Relaxed point defects in ScVO4 (I41/a)

Each is one defect in a periodic cell, named by the atoms that it adds and removes. Nearby atoms may have rearranged, and its site needn't be the most stable one. Unless it was free, the lattice is the bulk crystal's, which may come from another functional.

One interstitial Mg atom (MgO64Sc16V16, charge +1, atomic moments summing to 0.9 μB), relaxed in HSE06:
97
Lattice="-9.7023 0 0 0 -9.7023 0 -4.8512 -4.8512 10.6206" pbc="T T T"
O -6.002 -6.878 0.454
O -1.205 -6.832 0.478
O -8.591 -5.265 0.463
O -5.967 -2.013 0.464
O -8.551 -0.4 0.455
O -3.649 -0.445 0.478
O -3.62 -5.293 0.595
O -1.236 -1.983 0.599
Mg -2.429 -3.637 0.689
Sc -9.686 -8.481 1.31
Sc -4.869 -8.5 1.311
V -7.308 -6.105 1.271
V -7.25 -1.176 1.274
Sc -5.076 -3.685 1.382
Sc -9.484 -3.596 1.38
V -2.394 -6.167 1.472
V -2.462 -1.108 1.476
O -1.598 -4.707 2.148
O -3.26 -2.568 2.149
O -6.49 -9.662 2.198
O -1.62 -9.539 2.249
O -3.232 -7.437 2.248
O -8.063 -7.322 2.197
O -6.566 -4.859 2.205
O -7.995 -2.421 2.207
O -4.005 -9.787 3.056
O -8.939 -9.617 3.123
O -5.616 -7.365 3.123
O -10.548 -7.188 3.059
O -4.066 -4.87 3.133
O -8.923 -4.73 3.144
O -5.637 -2.55 3.143
O -10.496 -2.403 3.136
V -4.875 -10.957 3.986
V -9.708 -10.87 4.022
Sc -7.277 -8.49 3.979
Sc -2.427 -8.488 4.029
V -4.849 -6.108 4.019
V -9.681 -6.022 3.993
Sc -2.428 -3.637 4.031
Sc -7.279 -3.64 4.055
O -6.124 -10.136 4.812
O -8.429 -6.846 4.813
O -8.458 -11.711 4.867
O -3.609 -11.721 4.872
O -11.009 -10.121 4.876
O -3.546 -6.851 4.874
O -10.948 -5.251 4.876
O -6.099 -5.271 4.866
O -8.485 -9.307 5.71
O -6.071 -7.677 5.711
O -3.642 -9.273 5.77
O -10.916 -7.701 5.768
O -8.421 -4.446 5.754
O -3.557 -4.411 5.782
O -11.004 -2.861 5.781
O -6.137 -2.836 5.757
Sc -7.34 -10.965 6.631
Sc -12.157 -10.929 6.646
V -9.711 -8.552 6.64
V -4.846 -8.426 6.645
Sc -12.102 -6.047 6.645
Sc -7.215 -6.016 6.631
V -9.732 -3.697 6.605
V -4.826 -3.578 6.611
O -8.962 -12.185 7.511
O -4.111 -12.002 7.499
O -10.554 -9.79 7.492
O -5.792 -9.621 7.504
O -8.765 -7.36 7.501
O -4 -7.184 7.493
O -10.444 -4.973 7.498
O -5.594 -4.797 7.515
O -8.179 -9.944 8.302
O -6.374 -7.039 8.3
O -11.374 -12.105 8.444
O -6.523 -12.053 8.435
O -12.978 -9.704 8.413
O -11.281 -7.271 8.414
O -12.883 -4.87 8.444
O -8.031 -4.929 8.437
V -7.278 -8.49 8.777
V -7.277 -13.341 9.287
Sc -9.71 -10.965 9.259
Sc -4.931 -10.817 9.297
V -12.129 -8.488 9.283
Sc -9.625 -6.16 9.297
Sc -4.845 -6.012 9.258
V -12.127 -13.339 9.359
O -6.04 -9.192 10.004
O -8.516 -7.785 10
O -10.859 -14.169 10.202
O -6.004 -14.101 10.174
O -8.549 -12.579 10.174
O -13.394 -12.51 10.205
O -10.913 -9.322 10.186
O -13.345 -7.656 10.187

One interstitial N atom (NO64Sc16V16, charge -3), relaxed in r2SCAN:
97
Lattice="-9.7023 0 0 0 -9.7023 0 -4.8512 -4.8512 10.6206" pbc="T T T"
O -6.255 -6.92 0.419
O -1.153 -1.937 0.411
O -3.726 -0.37 0.439
O -1.235 -6.698 0.513
O -8.527 -5.273 0.485
O -5.991 -1.971 0.456
O -8.615 -0.372 0.456
O -4.191 -5.547 0.608
N -2.237 -4.241 0.624
Sc -9.889 -3.744 1.237
Sc -4.729 -3.671 1.242
Sc -9.806 -8.399 1.306
V -7.315 -1.219 1.284
V -2.436 -1.15 1.293
Sc -4.859 -8.403 1.369
V -7.337 -6.053 1.429
V -2.475 -5.745 1.425
O -6.539 -9.661 2.191
O -1.661 -9.606 2.2
O -8.171 -7.377 2.227
O -6.36 -4.822 2.208
O -8.031 -2.469 2.218
O -3.165 -2.381 2.227
O -3.335 -7.327 2.285
O -1.366 -4.992 2.686
O -3.864 -4.761 3.03
O -8.951 -9.678 3.131
O -4.107 -9.658 3.089
O -5.751 -7.365 3.09
O -8.724 -4.859 3.121
O -10.469 -2.472 3.101
O -5.57 -2.522 3.101
O -10.504 -7.414 3.198
V -4.776 -6.08 3.805
Sc -2.499 -8.446 3.913
Sc -7.207 -3.654 3.926
V -9.703 -10.932 4.02
V -4.852 -10.934 3.981
Sc -7.333 -8.51 3.955
V -9.734 -6.045 3.951
Sc -2.329 -3.635 4.048
O -6.168 -10.16 4.803
O -3.619 -6.799 4.85
O -5.962 -5.288 4.772
O -8.419 -11.752 4.876
O -3.559 -11.689 4.878
O -10.98 -10.107 4.874
O -8.451 -6.866 4.851
O -10.794 -5.246 5.08
O -3.615 -9.25 5.708
O -6.079 -2.86 5.723
O -8.436 -9.31 5.769
O -11.057 -7.709 5.778
O -6.125 -7.725 5.776
O -8.31 -4.434 5.801
O -3.492 -4.408 5.772
O -10.937 -2.803 5.761
Sc -7.292 -10.951 6.615
Sc -12.12 -10.887 6.626
V -9.728 -8.47 6.592
V -4.86 -8.503 6.645
V -9.655 -3.667 6.599
V -4.813 -3.651 6.604
Sc -7.26 -6.11 6.652
Sc -12.108 -6.047 6.689
O -5.654 -9.854 7.366
O -8.933 -7.213 7.449
O -8.934 -12.086 7.503
O -4.061 -12.073 7.484
O -10.459 -9.73 7.528
O -4.051 -7.231 7.544
O -5.615 -4.919 7.469
O -10.47 -4.836 7.568
O -12.942 -9.728 8.342
O -6.51 -12.101 8.379
O -11.392 -12.036 8.436
O -11.317 -7.156 8.39
O -6.523 -7.164 8.443
O -12.923 -4.877 8.416
O -8.055 -4.927 8.408
O -7.992 -9.795 8.566
V -12.158 -8.439 9.229
V -12.169 -13.299 9.334
V -7.34 -13.325 9.285
Sc -4.875 -10.931 9.25
Sc -4.872 -6.05 9.3
Sc -9.72 -6.044 9.326
Sc -9.751 -10.888 9.373
V -7.22 -8.506 9.42
O -5.53 -9.124 9.769
O -13.521 -12.558 10.139
O -8.644 -12.578 10.116
O -10.943 -9.235 10.119
O -8.663 -7.66 10.09
O -10.914 -14.129 10.181
O -6.065 -14.084 10.18
O -13.295 -7.598 10.201

One interstitial N atom (NO64Sc16V16, charge +1), loosely relaxed in r2SCAN:
97
Lattice="-9.7023 0 0 0 -9.7023 0 -4.8512 -4.8512 10.6206" pbc="T T T"
O -5.924 -6.924 0.41
O -1.128 -6.76 0.373
O -3.729 -5.325 0.437
O -8.604 -5.156 0.401
O -6.014 -2.073 0.407
O -8.434 -0.291 0.388
O -3.54 -0.47 0.504
O -1.186 -1.911 0.611
Sc -9.566 -8.24 1.141
V -7.236 -5.988 1.142
Sc -4.791 -8.516 1.321
V -2.445 -6.103 1.299
Sc -4.908 -3.716 1.27
V -7.245 -1.199 1.289
Sc -9.76 -3.617 1.362
V -2.468 -1.271 1.546
O -7.955 -7.162 2.135
O -3.316 -2.628 2.143
O -6.355 -9.729 2.225
O -3.128 -7.441 2.176
O -1.7 -4.853 2.2
O -6.526 -4.807 2.168
O -8.102 -2.403 2.167
O -1.223 -9.653 2.383
O -8.809 -9.253 2.873
N -9.775 -10.113 3.033
O -3.789 -9.814 3.027
O -5.551 -7.435 3.139
O -10.448 -7.226 3.089
O -4.135 -4.909 3.069
O -8.95 -4.713 3.135
O -5.655 -2.541 3.093
O -10.771 -2.665 3.175
V -4.844 -10.952 3.921
Sc -7.203 -8.454 4.02
V -4.874 -6.125 4.033
V -9.684 -6.014 4.017
Sc -2.576 -3.805 3.987
Sc -7.258 -3.657 3.958
Sc -2.389 -8.452 4.076
V -9.999 -11.337 4.357
O -8.39 -11.71 4.833
O -6.064 -10.128 4.829
O -8.398 -6.843 4.846
O -3.667 -11.766 4.862
O -3.533 -6.83 4.883
O -6.151 -5.29 4.853
O -10.978 -5.24 4.914
O -11.207 -10.13 5.005
O -8.453 -9.312 5.697
O -3.662 -9.232 5.77
O -10.942 -7.678 5.777
O -6.103 -7.673 5.761
O -8.435 -4.443 5.771
O -3.612 -4.438 5.794
O -6.152 -2.866 5.758
O -10.887 -2.772 5.759
Sc -7.257 -10.913 6.63
V -9.693 -8.535 6.628
Sc -12.117 -6.053 6.65
Sc -12.168 -10.857 6.679
V -4.851 -8.431 6.698
Sc -7.263 -6.061 6.657
V -9.672 -3.688 6.686
V -4.864 -3.584 6.656
O -8.871 -12.116 7.527
O -4.09 -11.995 7.505
O -10.472 -9.781 7.544
O -8.871 -7.283 7.509
O -4.059 -7.127 7.525
O -10.477 -4.948 7.538
O -5.689 -9.692 7.554
O -5.652 -4.844 7.556
O -11.305 -12.13 8.389
O -6.468 -12.044 8.381
O -8.064 -9.807 8.386
O -12.949 -9.654 8.388
O -11.331 -7.251 8.436
O -6.464 -7.155 8.433
O -8.067 -4.931 8.42
O -12.886 -4.83 8.43
V -7.22 -13.348 9.247
V -7.3 -8.475 9.217
V -12.049 -13.347 9.349
Sc -9.671 -10.954 9.288
Sc -4.876 -10.814 9.265
Sc -9.673 -6.116 9.283
Sc -4.844 -5.993 9.305
V -12.163 -8.449 9.351
O -13.304 -12.385 10.14
O -8.575 -7.752 10.119
O -10.749 -14.182 10.175
O -5.944 -14.061 10.177
O -8.462 -12.592 10.169
O -10.944 -9.388 10.204
O -6.065 -9.171 10.187
O -13.439 -7.607 10.178

One interstitial N atom (NO64Sc16V16, atomic moments summing to 0.8 μB), loosely relaxed in r2SCAN:
97
Lattice="-9.7023 0 0 0 -9.7023 0 -4.8512 -4.8512 10.6206" pbc="T T T"
O -3.698 -0.227 0.275
O -1.182 -6.941 0.403
O -6.047 -6.813 0.437
O -3.74 -5.207 0.416
O -1.022 -2.061 0.394
O -6.015 -1.977 0.437
O -8.509 -0.437 0.443
O -8.601 -5.333 0.46
V -2.292 -0.997 1.045
V -2.438 -6.042 1.234
Sc -9.667 -8.487 1.326
Sc -4.873 -8.416 1.339
V -7.32 -6.082 1.343
Sc -9.726 -3.666 1.327
Sc -4.995 -3.7 1.287
V -7.274 -1.221 1.353
O -3.099 -2.783 1.997
O -6.428 -9.662 2.217
O -1.605 -9.6 2.17
O -8.064 -7.393 2.197
O -3.207 -7.259 2.159
O -1.637 -4.87 2.209
O -6.551 -4.781 2.196
O -8.101 -2.501 2.193
N -3.554 -1.591 2.286
O -8.891 -9.691 3.078
O -10.458 -7.348 3.113
O -5.687 -7.243 3.079
O -8.925 -4.832 3.113
O -4.106 -4.798 3.119
O -10.549 -2.514 3.1
O -5.671 -2.532 3.091
O -4.151 -9.312 3.264
V -9.732 -10.94 3.949
V -4.816 -10.86 3.866
Sc -7.244 -8.536 3.985
Sc -2.424 -8.448 3.997
V -9.686 -6.094 4.01
V -4.862 -6.052 4.017
Sc -2.407 -3.736 4.031
Sc -7.279 -3.625 3.981
O -3.6 -11.683 4.772
O -6.16 -10.186 4.815
O -10.977 -10.129 4.832
O -8.481 -11.727 4.852
O -8.394 -6.879 4.859
O -3.571 -6.85 4.869
O -10.977 -5.297 4.883
O -6.139 -5.26 4.894
O -10.946 -7.696 5.746
O -6.077 -7.727 5.74
O -8.469 -4.452 5.745
O -3.603 -4.43 5.746
O -11.005 -2.862 5.748
O -8.443 -9.283 5.758
O -3.566 -9.291 5.81
O -6.172 -2.879 5.795
Sc -12.139 -10.931 6.625
Sc -7.287 -10.921 6.591
V -9.692 -8.478 6.645
Sc -12.13 -6.072 6.644
Sc -7.265 -6.075 6.619
V -4.891 -3.674 6.641
V -9.708 -3.626 6.623
V -4.853 -8.535 6.665
O -4.084 -12.103 7.49
O -8.937 -12.034 7.473
O -5.669 -9.819 7.506
O -10.54 -9.73 7.511
O -4.035 -7.273 7.546
O -8.91 -7.187 7.497
O -5.63 -4.966 7.532
O -10.513 -4.872 7.529
O -6.503 -12.171 8.442
O -11.362 -12.053 8.396
O -12.955 -9.809 8.408
O -8.106 -9.72 8.394
O -6.475 -7.273 8.387
O -11.325 -7.198 8.378
O -12.922 -4.936 8.394
O -8.083 -4.847 8.36
V -12.146 -8.494 9.206
V -12.146 -13.347 9.254
Sc -4.88 -10.954 9.29
Sc -9.744 -10.877 9.255
V -7.3 -8.488 9.302
Sc -4.831 -6.12 9.284
Sc -9.729 -6.016 9.267
V -7.345 -13.356 9.354
O -13.432 -12.59 10.14
O -8.6 -12.44 10.131
O -10.901 -9.258 10.141
O -8.526 -7.599 10.146
O -10.891 -14.089 10.165
O -6.062 -9.347 10.189
O -13.36 -7.753 10.155
O -6.102 -14.293 10.252

One interstitial N atom (NO64Sc16V16, charge +2, atomic moments summing to 0.8 μB), loosely relaxed in r2SCAN:
97
Lattice="-9.7023 0 0 0 -9.7023 0 -4.8512 -4.8512 10.6206" pbc="T T T"
O -5.912 -6.905 0.424
O -1.126 -6.753 0.37
O -3.713 -5.317 0.439
O -8.588 -5.17 0.399
O -6.028 -2.063 0.411
O -8.481 -0.296 0.409
O -3.579 -0.482 0.469
O -1.2 -1.922 0.618
Sc -9.578 -8.228 1.133
V -7.23 -6.001 1.159
Sc -4.807 -8.513 1.314
V -2.443 -6.11 1.302
Sc -4.91 -3.715 1.263
Sc -9.738 -3.642 1.336
V -7.262 -1.194 1.284
V -2.504 -1.274 1.514
O -7.962 -7.188 2.14
O -3.297 -2.642 2.147
O -6.402 -9.711 2.229
O -3.13 -7.456 2.173
O -1.693 -4.859 2.204
O -6.526 -4.801 2.171
O -8.107 -2.403 2.172
O -1.223 -9.685 2.358
O -8.866 -9.296 2.912
N -9.813 -10.139 3.012
O -3.774 -9.835 3.008
O -5.554 -7.428 3.137
O -10.45 -7.257 3.07
O -4.14 -4.935 3.071
O -8.945 -4.724 3.132
O -5.634 -2.527 3.1
O -10.717 -2.688 3.203
V -4.809 -10.962 3.939
Sc -7.25 -3.649 3.933
Sc -7.191 -8.451 4.03
V -9.692 -6.027 3.999
Sc -2.597 -3.852 3.98
Sc -2.399 -8.434 4.064
V -4.891 -6.13 4.053
V -10.055 -11.454 4.465
O -8.402 -11.681 4.804
O -6.02 -10.105 4.834
O -8.409 -6.835 4.846
O -3.61 -11.779 4.86
O -3.546 -6.86 4.893
O -10.995 -5.266 4.89
O -6.169 -5.274 4.851
O -11.112 -10.143 4.999
O -8.409 -9.282 5.714
O -6.092 -7.651 5.739
O -6.143 -2.84 5.749
O -3.6 -9.261 5.758
O -10.938 -7.697 5.766
O -3.634 -4.462 5.778
O -8.448 -4.418 5.766
O -10.842 -2.806 5.818
Sc -7.228 -10.864 6.631
V -9.675 -8.521 6.631
V -4.821 -8.434 6.646
Sc -12.122 -6.069 6.649
V -4.868 -3.583 6.647
Sc -12.15 -10.866 6.716
Sc -7.266 -6.059 6.653
V -9.592 -3.72 6.802
O -8.84 -12.051 7.534
O -4.075 -12.007 7.499
O -10.453 -9.777 7.537
O -5.655 -9.662 7.535
O -8.887 -7.251 7.513
O -4.076 -7.15 7.522
O -10.52 -4.968 7.555
O -5.685 -4.819 7.558
O -8.161 -4.832 8.333
O -11.281 -12.13 8.394
O -6.455 -12.005 8.389
O -8.043 -9.762 8.383
O -12.925 -9.675 8.396
O -11.345 -7.259 8.432
O -12.915 -4.843 8.424
O -6.5 -7.107 8.453
V -7.229 -13.314 9.218
V -7.299 -8.446 9.24
V -12.064 -13.352 9.327
Sc -9.656 -10.924 9.292
Sc -4.864 -10.801 9.263
Sc -9.7 -6.115 9.282
Sc -4.856 -5.992 9.307
V -12.162 -8.453 9.358
O -13.303 -12.394 10.134
O -8.594 -7.747 10.134
O -10.787 -14.176 10.186
O -5.994 -14.063 10.164
O -8.462 -12.581 10.167
O -10.929 -9.373 10.206
O -6.044 -9.161 10.178
O -13.445 -7.611 10.179

One interstitial N atom (NO128Sc32V32, charge -1), relaxed in r2SCAN:
193
Lattice="9.7023 9.7023 0 -9.7023 9.7023 0 0 9.7023 10.6206" pbc="T T T"
O 6.071 9.569 0.241
O -1.15 2.838 0.434
O 1.135 4.432 0.448
O -3.72 4.525 0.448
O -1.162 7.69 0.44
O 3.671 7.745 0.425
O -8.513 9.301 0.434
O -1.159 12.519 0.44
O -6.004 12.56 0.439
O -1.066 17.392 0.428
O -6.008 7.738 0.463
O -3.689 9.308 0.451
O 1.158 9.283 0.451
O 3.662 12.617 0.456
O 1.138 14.127 0.473
O -3.705 14.16 0.456
V 7.312 8.659 1.149
Sc 0.007 1.23 1.321
V 2.411 3.632 1.311
V -2.424 3.697 1.268
Sc -4.873 6.103 1.337
Sc 0 6.067 1.33
Sc 4.785 6.079 1.33
V -2.427 8.493 1.318
V 2.42 8.507 1.343
Sc -4.86 10.923 1.332
Sc 0.006 10.914 1.335
Sc 4.858 11.013 1.322
V -2.441 13.316 1.31
Sc -0.04 15.781 1.339
V 2.417 18.201 1.347
V 2.407 13.373 1.372
O -3.069 16.422 2.133
O -1.655 19.588 2.148
O -1.649 4.925 2.201
O -3.22 7.238 2.205
O 1.63 7.215 2.195
O -1.619 9.739 2.21
O -6.492 9.775 2.216
O 3.269 9.766 2.196
O -3.197 12.04 2.195
O -8.057 12.068 2.207
O 1.62 12.07 2.217
O 6.487 12.191 2.194
O -6.518 14.584 2.206
O 3.2 14.676 2.213
O 1.603 16.938 2.218
O -1.59 14.471 2.269
N -3.589 17.698 2.253
O 0.775 4.911 3.109
O 4.032 7.132 3.141
O -0.79 7.212 3.104
O 0.833 9.729 3.087
O -4.057 9.758 3.103
O -5.638 12.047 3.113
O -0.765 12.005 3.141
O 8.934 12.109 3.108
O 4.019 12.182 3.079
O -4.092 14.492 3.144
O 0.807 14.602 3.124
O 5.617 14.671 3.141
O -0.827 16.914 3.123
O 4.044 16.961 3.11
O 0.774 19.458 3.088
O 5.57 10.066 3.219
V 4.93 8.522 3.852
Sc -2.428 6.076 3.992
V -4.851 8.508 3.997
V 0.014 8.482 3.97
Sc -2.414 10.9 3.99
Sc 2.478 10.885 3.986
Sc 7.281 10.967 3.973
V 0.019 13.31 3.977
V 4.843 13.387 4.005
Sc -2.404 15.661 4.042
Sc -7.262 15.766 3.988
Sc 2.417 15.783 3.992
V -0.014 18.186 3.972
Sc 2.413 20.62 3.98
V 0 23.062 4.01
V -4.874 13.287 4.05
O 3.582 9.232 4.796
O -3.582 17.422 4.814
O -1.27 18.994 4.847
O 1.261 7.688 4.866
O -1.253 9.274 4.851
O -3.56 12.507 4.893
O 1.286 12.55 4.871
O 6.113 12.577 4.87
O -6.15 14.129 4.888
O -1.239 14.082 4.9
O 8.411 14.148 4.871
O 3.568 14.162 4.894
O 1.255 17.412 4.868
O 6.122 17.399 4.861
O 3.578 18.999 4.871
O 1.273 22.253 4.873
O -3.587 10.1 5.748
O 1.289 10.128 5.75
O -6.11 11.721 5.742
O 3.607 11.705 5.736
O -1.271 6.859 5.776
O -1.266 11.67 5.794
O -8.462 14.966 5.762
O -3.591 14.959 5.766
O 1.261 14.982 5.775
O 6.109 14.996 5.792
O -6.142 16.537 5.787
O -1.277 16.54 5.773
O 3.577 16.581 5.768
O 1.267 19.837 5.755
O -3.538 19.854 5.805
O -1.262 21.434 5.766
Sc -2.414 8.493 6.63
Sc 2.457 8.503 6.598
V -4.839 10.93 6.623
Sc 2.429 13.342 6.643
Sc -7.285 13.352 6.64
Sc 7.274 13.362 6.649
V -4.856 15.777 6.642
Sc -2.42 18.202 6.626
Sc 2.415 18.208 6.641
V -4.826 20.642 6.641
V -0.004 20.621 6.636
V 0.016 10.89 6.655
Sc -2.422 13.31 6.66
V -0.008 15.753 6.66
V 4.843 15.8 6.663
V -0.006 25.466 6.657
O -0.758 9.597 7.505
O -4.082 12.212 7.498
O 0.786 12.178 7.53
O -5.658 14.526 7.538
O -0.797 14.477 7.539
O 4.051 14.529 7.539
O -8.89 17.018 7.528
O 0.785 17.031 7.523
O -4.056 17.062 7.488
O 5.63 17.086 7.523
O -0.8 19.346 7.505
O -5.63 19.373 7.499
O 4.043 19.39 7.521
O -4.063 21.932 7.527
O 0.787 21.876 7.531
O -0.799 24.192 7.532
O 1.651 9.664 8.401
O -1.655 12.133 8.448
O 3.22 12.201 8.4
O -3.225 14.524 8.412
O 1.628 14.502 8.412
O -1.635 17.028 8.414
O 8.067 17.022 8.42
O -6.473 17.075 8.407
O 3.211 17.059 8.409
O 1.617 19.348 8.406
O -3.215 19.372 8.429
O 6.488 19.422 8.354
O -1.641 21.891 8.419
O 3.202 21.924 8.406
O 1.623 24.197 8.418
O 6.473 14.567 8.454
V 2.433 10.928 9.283
Sc -0.013 13.326 9.3
Sc -4.882 13.399 9.291
Sc 4.847 13.364 9.307
V -7.278 15.789 9.26
V -2.438 15.779 9.308
V 2.417 15.783 9.278
Sc -4.856 18.219 9.286
Sc -0.004 18.194 9.289
Sc 4.842 18.265 9.285
V -2.421 20.63 9.316
V 2.402 20.644 9.264
Sc -0.008 23.05 9.309
Sc 0.017 27.879 9.306
V 7.224 20.609 9.367
V -2.431 25.51 9.355
O 1.171 11.72 10.172
O -1.183 14.962 10.193
O 3.681 14.999 10.175
O -3.705 16.607 10.156
O 1.143 16.555 10.16
O 6.027 16.684 10.214
O -1.149 19.814 10.17
O 8.562 19.792 10.17
O -5.988 19.853 10.154
O 3.662 19.887 10.164
O -3.688 21.436 10.187
O 1.145 21.411 10.168
O 5.983 21.575 10.155
O -1.17 24.662 10.209
O 3.676 24.731 10.172
O 1.184 26.255 10.179

One interstitial N atom (NO128Sc32V32, charge +3), loosely relaxed in r2SCAN:
193
Lattice="9.7023 9.7023 0 -9.7023 9.7023 0 0 9.7023 10.6206" pbc="T T T"
O -1.166 2.932 0.377
O 1.111 4.481 0.39
O -5.996 7.687 0.444
O 3.713 7.676 0.449
O -8.538 9.372 0.442
O -5.95 12.543 0.417
O -1.133 12.545 0.426
O -3.719 14.117 0.411
O -3.699 4.404 0.477
O -1.128 7.731 0.466
O 6.115 9.222 0.474
O -3.669 9.275 0.467
O 1.241 9.312 0.462
O 3.736 12.533 0.452
O 1.148 14.152 0.45
O -1.226 17.426 0.609
Sc 0.123 1.496 1.103
V 2.449 3.696 1.204
Sc 4.774 5.972 1.263
Sc -4.834 6.065 1.325
Sc 0.005 6.089 1.329
V -7.287 8.483 1.284
Sc -4.838 10.896 1.32
Sc 0.035 10.92 1.338
Sc 4.898 10.928 1.321
V -2.451 13.283 1.273
V 2.443 13.339 1.292
V 7.276 13.348 1.349
Sc -0.016 15.711 1.34
V -2.404 8.487 1.355
V 2.485 8.504 1.353
V -2.537 18.082 1.498
O -3.306 16.726 2.145
O -1.631 4.912 2.205
O -3.197 7.206 2.224
O 1.674 7.238 2.206
O -6.546 9.729 2.23
O -1.596 9.747 2.237
O -3.19 12.016 2.181
O 6.569 12.002 2.216
O 1.706 12.081 2.214
O -7.995 12.184 2.159
O -1.672 14.507 2.211
O -6.534 14.623 2.172
O 3.225 14.592 2.201
O 1.561 16.986 2.195
O 3.376 9.719 2.255
O -1.116 19.34 2.261
O 6.039 9.551 3.004
O 0.788 19.788 2.987
O 0.776 4.939 3.123
O -0.758 7.223 3.112
O 4.1 7.179 3.142
O -4.057 9.737 3.101
O 0.87 9.76 3.087
O -5.605 12.027 3.116
O 4.159 12.03 3.123
O -0.744 12.05 3.096
O 8.942 12.094 3.081
O -4.149 14.488 3.068
O 0.79 14.622 3.115
O 5.666 14.569 3.092
O 4.062 16.91 3.088
N -0.147 19 3.052
O -1.001 16.706 3.211
Sc 2.475 15.765 3.924
V -4.76 18.146 3.949
Sc -2.397 6.07 3.993
V -4.83 8.47 3.978
V 0.045 8.499 3.967
Sc -2.38 10.892 3.975
Sc 2.476 10.898 3.974
V 0.012 13.327 3.981
V 4.864 13.347 4.001
V -9.682 13.359 3.993
Sc -2.592 15.508 3.974
Sc -7.286 15.765 3.997
Sc -7.151 10.976 4.08
Sc 7.252 11.038 4.107
V -4.879 13.274 4.052
V -0.405 17.572 4.553
O 3.724 9.275 4.835
O 1.297 12.557 4.846
O 3.574 14.137 4.843
O 1.267 17.43 4.801
O 1.305 7.71 4.862
O -1.208 9.273 4.87
O -3.543 12.518 4.869
O 6.141 12.576 4.911
O -6.152 14.128 4.864
O -1.263 14.113 4.872
O 8.437 14.128 4.871
O -3.561 17.317 4.877
O 6.138 17.408 4.859
O 3.627 19.005 4.88
O 1.298 22.258 4.861
O -1.348 18.982 4.973
O -1.226 11.695 5.739
O 3.611 11.706 5.74
O 1.285 14.982 5.749
O 6.1 14.982 5.738
O 3.579 16.576 5.746
O -1.263 6.85 5.782
O -3.522 10.12 5.775
O 1.332 10.131 5.758
O -6.058 11.749 5.76
O -3.606 14.915 5.769
O -8.442 14.985 5.775
O -6.115 16.541 5.792
O -3.587 19.828 5.756
O 1.298 19.846 5.759
O -1.24 21.423 5.774
O -1.133 16.562 5.856
V -4.791 10.912 6.637
V 0.044 10.92 6.625
Sc -2.415 13.298 6.64
Sc 2.466 13.301 6.61
V 4.848 15.776 6.628
Sc -7.267 18.179 6.645
Sc 2.502 18.264 6.638
Sc -2.378 8.491 6.656
Sc -7.279 13.363 6.66
V -9.691 15.784 6.669
V -4.854 15.753 6.664
V -4.847 20.616 6.652
V 0.035 20.632 6.656
Sc -2.405 23.076 6.662
Sc -2.471 18.229 6.754
V 0.205 15.666 6.851
O -0.756 9.67 7.528
O -4.037 12.169 7.541
O 0.807 12.217 7.49
O -5.64 14.487 7.533
O -0.841 14.481 7.545
O 4.036 14.516 7.516
O 5.663 17.035 7.5
O -8.907 17.069 7.53
O 0.865 17.111 7.526
O -5.636 19.343 7.524
O 4.108 19.366 7.523
O -4.045 21.876 7.526
O 0.799 21.914 7.527
O -4.049 17.012 7.555
O -0.764 19.373 7.551
O -0.79 24.231 7.56
O 1.508 14.655 8.276
O 1.651 9.676 8.415
O -1.617 12.183 8.393
O 3.244 12.179 8.37
O -3.22 14.492 8.428
O 6.488 14.491 8.386
O -6.486 17.03 8.434
O -1.596 17.056 8.42
O 3.256 17.063 8.42
O 6.52 19.337 8.434
O -3.209 19.35 8.434
O 1.68 19.395 8.427
O -1.621 21.895 8.415
O 3.229 21.89 8.429
O 1.636 24.239 8.428
O 8.082 17.071 8.469
Sc 0.009 8.526 9.315
V -2.394 10.92 9.286
Sc -0.031 13.398 9.255
V -2.426 15.783 9.277
V 2.417 15.821 9.263
V 7.269 15.766 9.275
Sc -4.836 18.175 9.315
Sc 0.023 18.245 9.316
Sc 4.887 18.188 9.281
V -7.225 20.62 9.271
V -2.388 20.626 9.302
V 2.474 20.63 9.341
Sc -4.82 23.029 9.267
Sc 4.86 23.041 9.304
Sc 0.009 23.058 9.307
V 2.417 25.487 9.333
O 1.22 11.822 10.1
O 3.605 14.926 10.146
O 5.98 16.526 10.136
O -1.163 15.028 10.171
O -3.679 16.551 10.191
O 1.177 16.602 10.159
O -5.983 19.821 10.171
O -1.12 19.844 10.191
O 3.765 19.814 10.191
O 8.58 19.874 10.199
O -3.655 21.406 10.18
O 1.2 21.438 10.205
O 6.042 21.381 10.187
O -1.181 24.712 10.205
O 3.684 24.663 10.193
O 1.141 26.306 10.207
